Relaxed structures: Ni3Sn2 with Pd on 6 of 12 Ni sites and Zn on 4 of 8 Sn sites

The cell and atoms relaxed within their starting symmetry. The learned potential PET-MAD chose the sites of any additives.

The crystal (Ni6Pd6Sn4Zn4), relaxed in r2SCAN:
20
Lattice="5.4006 0.0103 -0.017 0.0143 7.0613 0.1038 -0.0272 0.1184 8.025" pbc="T T T"
Sn 1.195 6.642 0.797
Pd 2.672 1.818 0.948
Ni 0.021 1.867 1.018
Ni 1.309 4.164 1.089
Sn 4.073 4.179 1.211
Sn 4.072 0.737 2.895
Ni 1.335 0.669 2.999
Pd 2.679 5.388 3.131
Zn 1.381 3.071 3.226
Pd 0.022 5.346 3.175
Zn 4.012 4.061 4.914
Pd -0.013 1.775 5.024
Pd 2.705 1.728 5.082
Zn 1.293 6.468 5.24
Ni 4.101 6.464 5.173
Sn 1.305 3.102 6.867
Ni 4.094 3.016 7.042
Ni 5.331 5.372 7.042
Pd 2.729 5.425 7.073
Zn 4.159 0.596 7.19
